Relaxed surfaces of Ta2MgAl2O9 (Cc)

Miller indices refer to the conventional cell with roughly a = 17.1 Å, b = 5.0 Å, c = 7.2 Å, beta = 106.3°. A slab's termination, or an adsorbate's site, needn't be the most stable one. Unless it was free, the lattice is the bulk crystal's, which may come from another functional.

A (100) slab (8 Al, 4 Mg, 36 O and 8 Ta atoms), relaxed in r2SCAN with the first 24 atoms held:
56
Lattice="4.9835 0 0 0 7.1199 0 0 0 30.1445" pbc="T T F"
O 3.478 1.014 12.265
O 1.505 4.574 12.265
O 0.998 0.141 12.94
Ta 0.009 2.099 12.878
O 3.986 3.701 12.94
Ta 4.974 5.659 12.878
O 1.704 2.414 13.766
O 3.279 5.974 13.766
Al 2.586 0.652 13.885
Al 2.397 4.212 13.885
O 4.201 1.389 14.592
O 0.782 4.949 14.592
O 1.718 0.434 15.552
O 3.265 3.994 15.552
Al 0.081 1.117 16.145
Al 4.903 4.677 16.145
O 0.778 2.9 16.48
O 4.205 6.46 16.48
Ta 2.508 3.406 17.248
Ta 2.476 6.966 17.248
O 3.483 1.711 17.251
O 1.501 5.271 17.251
O 0.849 0.701 17.94
O 4.134 4.261 17.94
O 4.014 2.768 7.485
O 0.969 6.328 7.485
O 1.703 1.669 8.265
Al 2.597 3.426 8.289
O 3.28 5.229 8.265
Al 2.387 6.986 8.289
O 4 0.453 8.938
O 0.983 4.013 8.938
Ta 4.938 2.184 9.015
Ta 0.046 5.744 9.015
O 3.299 3.028 9.917
O 1.685 6.588 9.917
Mg 2.364 1.202 10.777
Mg 2.62 4.762 10.777
O 0.583 2.033 10.891
O 4.401 5.593 10.891
Mg 0.045 2.433 18.661
Mg 4.939 5.993 18.661
O 1.859 3.192 19.051
O 3.124 6.752 19.051
O 3.987 2.133 20.211
O 0.997 5.693 20.211
O 1.498 1.273 21.105
Ta 2.529 3.143 21.117
O 3.486 4.833 21.105
Ta 2.454 6.703 21.117
Al 4.834 1.751 21.738
Al 0.149 5.31 21.738
O 0.763 3.527 21.881
O 4.22 7.087 21.881
O 3.426 2.506 22.595
O 1.558 6.066 22.595

A (010) slab (20 Al, 10 Mg, 90 O and 20 Ta atoms), relaxed in r2SCAN with the first 46 atoms held:
140
Lattice="7.1199 0 0 2.3671 16.2047 0 0 0 26.8622" pbc="T T F"
O 4.422 9.873 11.619
O 3.607 4.547 11.727
O 1.627 6.334 11.713
O 7.325 13.476 11.721
O 5.277 15.364 11.718
O 0.71 0.619 11.788
O 5.767 3.047 11.926
O 6.464 8.033 11.93
O 2.518 11.824 11.937
O 1.334 3.722 12.433
O 6.95 11.149 12.444
O 7.648 16.135 12.44
O 6.142 5.374 12.649
O 1.894 8.721 12.582
O 4.79 12.65 12.643
O 4.093 7.261 12.653
O 2.811 14.436 12.658
O 3.239 1.771 12.752
Al 6.588 12.769 13.337
Ta 3.292 3.659 13.422
Ta 6.852 3.659 13.44
Al 2.31 6.926 13.35
Mg 3.569 9.509 13.42
Mg 7.129 9.509 13.442
Ta 5.782 16.132 13.447
Ta 9.342 16.132 13.415
Al 5.87 6.926 13.512
Al 3.028 12.769 13.526
O 6.799 1.771 14.11
O 2.582 5.374 14.213
O 7.653 7.261 14.209
O 8.35 12.65 14.219
O 6.371 14.436 14.205
O 5.454 8.721 14.28
O 4.894 3.722 14.429
O 3.39 11.149 14.418
O 4.088 16.135 14.422
O 2.207 3.047 14.936
O 2.904 8.033 14.932
O 6.078 11.824 14.925
O 4.27 0.619 15.074
O 7.167 4.547 15.135
O 5.187 6.334 15.149
O 3.765 13.476 15.141
O 8.837 15.364 15.145
O 7.982 9.873 15.244
O 0.805 3.487 7.224
O 6.92 15.969 7.158
O 6.067 5.5 7.615
O 3.665 6.928 7.597
O 6.276 11.148 7.603
O 2.449 1.295 7.717
O 4.282 3.348 7.736
O 2.532 9.502 7.716
O 4.621 13.853 7.708
O 2.198 14.594 7.776
Mg 4.53 10.025 7.941
Ta 6.15 3.701 7.988
Ta 2.385 3.159 8.234
Mg 8.061 10.532 8.194
Ta 5.306 15.659 8.248
Al 2.442 7.867 8.311
Al 5.131 6.733 8.433
Al 5.771 12.607 8.465
Ta 8.272 15.961 8.471
O 6.49 1.576 8.593
Al 3.014 13.227 8.617
O 4.007 11.658 8.902
O 7.977 7.47 9.074
O 5.334 8.471 9.101
O 8.62 12.266 9.149
O 2.341 4.853 9.198
O 6.532 14.232 9.156
O 4.008 15.973 9.577
O 4.197 0.333 9.712
O 6.374 3.974 9.807
O 1.843 2.644 10.046
O 2.948 8.107 10.126
O 5.084 6.216 10.188
O 6.069 11.894 10.156
O 7.957 9.935 10.27
O 3.659 13.526 10.302
O 8.707 15.284 10.263
Mg 7.001 2.042 10.556
Mg 2.645 1.074 10.852
Al 2.017 4.712 10.907
Ta 4.675 8.076 10.914
Ta 8.171 8.085 10.857
Ta 7.97 11.815 10.941
Al 7.003 15.05 10.883
Ta 4.367 11.811 10.993
Al 3.308 15.117 11.008
Al 5.344 4.708 11.148
Al 1.784 4.708 15.714
Ta 8.235 8.076 15.948
Ta 4.41 11.815 15.922
Ta 7.927 11.811 15.869
Al 6.868 15.117 15.854
Mg 6.205 1.074 16.01
Al 5.577 4.712 15.956
Ta 4.611 8.085 16.005
Al 3.443 15.05 15.98
Mg 3.441 2.042 16.306
O 4.397 9.935 16.592
O 7.219 13.526 16.56
O 5.147 15.284 16.599
O 1.524 6.216 16.675
O 6.508 8.107 16.737
O 2.509 11.894 16.706
O 5.403 2.644 16.816
O 2.814 3.974 17.055
O 0.637 0.333 17.151
O 7.568 15.973 17.285
O 5.901 4.853 17.664
O 5.06 12.266 17.713
O 2.972 14.232 17.706
O 4.417 7.47 17.789
O 1.774 8.471 17.761
O 7.567 11.658 17.961
Al 6.573 13.227 18.245
O 2.93 1.576 18.27
Al 1.571 6.733 18.429
Al 2.211 12.607 18.397
Ta 4.712 15.961 18.391
Ta 5.945 3.159 18.628
Al 6.002 7.867 18.551
Ta 8.866 15.659 18.614
Mg 4.501 10.532 18.668
Ta 2.59 3.701 18.874
Mg 8.09 10.025 18.921
O 6.009 1.295 19.145
O 0.722 3.348 19.126
O 6.092 9.502 19.146
O 5.758 14.594 19.086
O 2.507 5.5 19.248
O 8.181 13.853 19.154
O 7.225 6.928 19.266
O 2.716 11.148 19.26
O 4.365 3.487 19.638
O 3.36 15.969 19.705

A (20-1) slab (8 Al, 4 Mg, 36 O and 8 Ta atoms), relaxed in r2SCAN with the first 22 atoms held:
56
Lattice="4.9835 0 0 2.4917 9.3888 0 0 0 27.1238" pbc="T T F"
O 3.265 8.892 11.433
Mg 4.973 5.171 11.504
O 6.484 6.781 11.677
Al 4.903 8.036 11.723
O 3.171 4.426 12.057
Al 4.889 0.832 12.463
O 1.494 1.906 12.5
O 5.766 9.239 12.742
Ta 2.476 5.928 13.141
O 4.205 6.846 13.093
O 5.833 4.899 13.529
O 3.997 2.047 13.594
O 0.788 0.045 14.044
Ta 2.483 0.97 14.221
O 6.702 7.094 14.505
Mg 4.994 3.373 14.577
O 3.483 4.982 14.749
Al 5.064 6.237 14.795
O 1.813 2.627 15.129
Al 2.586 8.422 15.535
O 3.489 0.107 15.572
O 4.201 7.44 15.814
O 3.43 5.371 7.446
O 0.921 3.44 7.842
O 3.979 1.043 8.317
Mg 4.597 6.63 8.342
Ta 2.186 4.578 8.542
O 3.756 8.487 8.577
O 6.48 6.45 8.878
Al 2.541 0.397 8.996
Al 4.921 2.34 9.064
O 3.56 3.572 9.436
O 1.558 1.654 9.734
Ta 2.521 7.847 9.954
O 5.751 8.661 10.202
O 1.232 4.117 10.395
O 3.95 6.584 10.38
O 4.164 1.823 10.985
Ta 2.523 2.783 11.162
Ta 2.584 4.067 16.213
O 5.837 5.038 16.195
O 4.1 2.95 16.402
O 1.017 0.264 16.692
O 6.696 7.684 17.119
Ta 4.945 8.536 17.351
Mg 4.981 1.655 17.469
O 3.491 5.227 17.564
O 1.54 3.127 17.856
Al 5.171 4.608 18.095
Al 2.528 6.571 18.273
O 3.275 0.729 18.357
O 3.929 7.66 18.618
O 6.2 5.7 18.951
Ta 2.76 2.399 19.216
O 4.383 3.31 19.158
O 2.052 2.147 20.765

A (001) slab (8 Al, 4 Mg, 36 O and 8 Ta atoms), relaxed in r2SCAN with the first 26 atoms held:
56
Lattice="4.9835 0 0 2.4917 8.4437 0 0 0 29.2604" pbc="T T F"
O 3.27 3.63 11.79
Mg 2.503 1.325 11.919
O 3.997 8.145 12.21
Al 4.889 6.488 12.318
Ta 5 3.035 12.491
O 5.757 4.828 12.579
O 4.304 1.216 12.84
O 3.274 6.018 13.224
Al 2.411 4.451 13.4
Ta 2.483 7.863 13.423
O 1.643 2.612 13.506
O 5.771 7.099 13.975
O 3.992 3.557 14.282
O 3.489 8.253 14.978
O 1.714 4.632 15.206
Mg 2.481 2.327 15.335
O 3.478 0.703 15.626
Al 5.078 7.49 15.734
Ta 4.967 4.037 15.907
O 4.21 5.83 15.995
O 0.679 2.218 16.257
O 6.693 7.02 16.64
Ta 4.993 0.421 16.84
Al 2.572 5.453 16.816
O 3.341 3.614 16.922
O 4.196 8.101 17.391
O 4.166 1.285 7.48
O 1.775 2.548 8.428
Mg 2.65 0.488 8.501
O 5.906 6.978 8.763
Ta 5.02 2.011 8.885
O 4.276 3.886 9.006
O 0.804 0.048 9.245
Al 5.214 5.353 9.331
O 1.895 4.994 9.766
Al 2.609 3.324 9.98
Ta 2.471 6.955 10.023
O 3.446 1.588 10.095
O 4.149 6.092 10.54
O 1.018 2.545 10.863
O 6.427 7.29 11.494
O 5.98 4.542 17.651
O 3.893 0.955 18.227
O 3.311 5.659 18.618
Mg 2.869 2.737 18.667
O 1.396 1.66 19.1
Al 2.317 0.058 19.258
Ta 5.091 4.932 19.29
O 5.632 6.877 19.256
Al 2.284 6.541 19.845
O 4.319 3.305 19.857
O 3.264 7.908 20.2
O 1.564 4.985 20.443
Ta 4.98 1.385 20.578
O 3.265 0.664 20.689
O 0.54 1.82 22.148

A (10-1) slab (12 Al, 6 Mg, 54 O and 12 Ta atoms), relaxed in r2SCAN with the first 32 atoms held:
84
Lattice="4.9835 0 0 0 16.3767 0 0 0 25.3342" pbc="T T F"
Al 0.095 3.304 10.839
Al 2.397 11.492 10.839
Al 2.572 1.001 10.973
Al 4.903 9.189 10.973
O 0.987 4.855 11.432
O 1.501 8.008 11.401
O 1.505 13.043 11.432
O 0.991 16.197 11.401
O 1.71 2.498 11.466
O 0.782 10.686 11.466
Mg 4.973 6.452 11.845
Mg 2.503 14.64 11.845
Ta 2.501 4.092 12.417
Ta 4.974 12.28 12.417
O 4.196 3.168 12.6
O 3.171 5.968 12.637
O 3.279 11.356 12.6
O 4.304 14.157 12.637
O 3.27 0.412 12.689
O 4.205 8.6 12.689
Ta 2.476 7.767 13.078
Ta 0.016 15.955 13.078
O 0.849 6.959 13.824
O 1.643 15.147 13.824
O 0.773 1.171 13.906
O 1.718 9.36 13.906
O 1.494 3.798 13.993
O 0.998 11.986 13.993
Al 4.889 2.789 14.362
Al 2.586 10.978 14.362
Al 2.411 0.486 14.495
Al 0.081 8.675 14.495
O 3.011 3.079 7.69
O 3.381 5.673 7.693
O 4.465 11.267 7.69
O 4.094 13.861 7.693
O 4.175 0.26 7.934
O 3.301 8.449 7.934
Mg 4.647 6.858 8.311
Mg 2.828 15.047 8.311
Al 3.301 1.66 8.501
Al 4.174 9.849 8.501
Ta 2.462 4.492 8.803
Ta 0.03 12.681 8.803
O 1.396 6.426 9.033
O 1.096 14.614 9.033
O 0.775 3.707 9.133
O 1.716 11.895 9.133
O 1.837 0.863 9.202
O 0.655 9.051 9.202
Ta 2.302 7.969 9.517
Ta 0.189 16.158 9.517
O 4.125 1.698 10.152
O 3.35 9.886 10.152
O 3.958 7.375 10.314
O 3.517 15.563 10.314
O 3.464 4.295 10.405
O 4.011 12.483 10.405
O 3.854 4.304 14.827
O 3.621 12.492 14.827
O 3.312 7.45 14.923
O 4.163 15.639 14.923
O 3.437 1.837 15.181
O 4.038 10.025 15.181
Mg 4.742 5.987 15.346
Mg 2.733 14.176 15.346
O 0.719 2.726 16.107
Ta 2.39 3.945 16.068
O 0.654 7.898 16.055
O 1.772 10.915 16.107
Ta 0.102 12.133 16.068
O 1.838 16.087 16.055
O 1.208 5.408 16.428
O 1.284 13.596 16.428
Ta 2.334 7.152 16.584
Ta 0.158 15.34 16.584
Al 4.306 1.929 16.852
O 3.467 5.679 16.919
Al 3.169 10.117 16.852
O 4.008 13.867 16.919
O 3.149 3.053 17.5
O 4.326 11.241 17.5
O 4.568 0.395 17.621
O 2.908 8.584 17.621

A (11-1) slab (12 Al, 6 Mg, 54 O and 12 Ta atoms), relaxed in r2SCAN with the first 33 atoms held:
84
Lattice="8.6907 0 0 -3.3757 8.1307 0 0 0 26.9968" pbc="T T F"
Ta 2.751 4.316 11.298
O -0.301 1.274 11.41
O 4.64 4.386 11.386
O 0.407 7.018 11.519
Ta 2.866 0.601 11.659
O 2.323 2.477 11.972
O -1.783 5.269 12.039
O 2.966 7.996 12.083
Al 4.914 7.689 12.424
Al 0.087 5.427 12.49
O 2.036 5.332 12.787
O -1.916 8.06 12.846
O 6.018 2.555 12.897
Mg 0.59 2.197 12.985
Ta 5.678 4.485 13.317
O 4.642 6.214 13.414
O 3.817 0.763 13.547
O -0.128 3.891 13.561
Ta 5.764 0.773 13.719
O 7.87 0.797 13.963
O 3.92 3.926 13.984
O -0.235 6.277 14.171
Al 3.112 5.584 14.37
Al -0.953 7.87 14.591
O 1.642 1.561 14.83
O 2.436 7.295 14.816
Mg 3.494 2.369 15.037
O 6.413 4.693 15.049
Ta -0.107 4.657 15.366
O 5.532 1.615 15.478
O 1.783 4.727 15.454
O -2.451 7.359 15.587
Ta 0.008 0.941 15.727
O 5.425 1.835 7.178
O 2.87 6.667 7.21
Ta 5.51 0.117 7.79
O -2.743 7.828 8.025
O 1.052 4.808 8.126
O 0.409 7.78 8.179
Al 2.872 5.265 8.506
Mg 4.826 3.187 8.573
O 4.67 5.125 8.618
Al -1.185 7.373 8.648
O -0.102 2.259 8.85
Ta -0.201 4.127 9.275
O -1.336 5.762 9.253
O 6.54 0.338 9.416
O 2.902 3.602 9.479
Ta -0.104 0.488 9.559
O 6.493 3.524 9.731
O 1.916 0.405 10.007
Al 5.741 5.274 10.128
O 2.489 6.004 10.128
O 4.545 1.113 10.728
O 5.185 6.968 10.704
Al 1.949 7.539 10.764
Mg 6.391 2.051 11.024
O 0.546 4.304 10.968
O -0.52 2.874 16.095
O 3.441 0.237 16.151
O 4.125 5.59 16.256
Al 5.955 5.735 16.401
Al 5.313 0.103 16.528
O -0.841 5.77 16.757
O 7.279 0.37 16.989
O 3.072 2.988 16.973
Ta 2.765 4.787 17.428
O 1.891 6.664 17.412
O 1.009 0.995 17.515
Mg 6.453 2.578 17.643
O 6.001 4.614 17.907
O 4.929 1.272 18
Al 0.302 6.225 18.03
Ta 3.009 1.117 18.143
O 0.947 4.592 18.331
Al 8.252 0.566 18.519
O -0.403 7.508 18.912
O 7.738 2.097 19.097
O 3.508 4.856 19.172
Mg 0.683 3.017 19.395
O 5.222 7.263 19.396
O 2.365 2.11 19.532
Ta 5.301 5.397 19.515
O 6.054 4.754 20.94
